Relaxed surfaces of NbTi2O (Cmmm)

Miller indices refer to the conventional cell with roughly a = 4.5 Å, b = 8.2 Å, c = 3.0 Å. A slab's termination, or an adsorbate's site, needn't be the most stable one. Unless it was free, the lattice is the bulk crystal's, which may come from another functional.

A (100) slab (7 Nb, 7 O and 14 Ti atoms), relaxed in r2SCAN:
28
Lattice="2.8689 0 0 0 8.3109 0 0 0 28.586" pbc="T T F"
O 0 4.155 7.223
Ti 1.434 2.712 7.401
Ti 1.434 5.598 7.401
Nb 0 0 7.493
O 0 0 9.694
Ti 1.434 1.488 9.705
Nb 0 4.155 9.684
Ti 1.434 6.822 9.705
Nb 0 0 11.988
Ti 1.434 2.7 11.999
O 0 4.155 11.98
Ti 1.434 5.611 11.999
O 0 0 14.293
Ti 1.434 1.456 14.293
Nb 0 4.155 14.293
Ti 1.434 6.855 14.293
Nb 0 0 16.598
Ti 1.434 2.7 16.587
O 0 4.155 16.607
Ti 1.434 5.611 16.587
O 0 0 18.892
Ti 1.434 1.488 18.881
Nb 0 4.155 18.902
Ti 1.434 6.822 18.881
Nb 0 0 21.093
Ti 1.434 2.712 21.185
Ti 1.434 5.598 21.185
O 0 4.155 21.363

A (021) slab (7 Nb, 7 O and 14 Ti atoms), relaxed in r2SCAN:
28
Lattice="4.602 0 0 2.301 5.0496 0 0 0 29.6525" pbc="T T F"
Ti 4.602 3.863 7.645
O 4.602 1.885 7.682
Nb 2.301 1.851 7.885
Ti 2.301 4.995 8.107
Ti 4.602 2.208 9.811
Nb 2.301 0.217 10.129
O 4.602 0.19 10.126
Ti 2.301 3.243 10.437
Ti 4.602 0.556 12.139
O 2.301 3.596 12.465
Nb 4.602 3.599 12.466
Ti 2.301 1.594 12.809
Ti 2.301 3.958 14.485
O 2.301 1.95 14.826
Nb 4.602 1.95 14.826
Ti 4.602 4.991 15.167
Ti 2.301 2.306 16.844
O 2.301 0.303 17.187
Nb 4.602 0.3 17.186
Ti 4.602 3.344 17.513
Ti 2.301 0.656 19.215
Nb 2.301 3.682 19.524
O 4.602 3.709 19.527
Ti 4.602 1.691 19.841
Ti 4.602 3.954 21.545
Nb 2.301 2.048 21.768
Ti 4.602 0.037 22.007
O 4.602 2.014 21.97
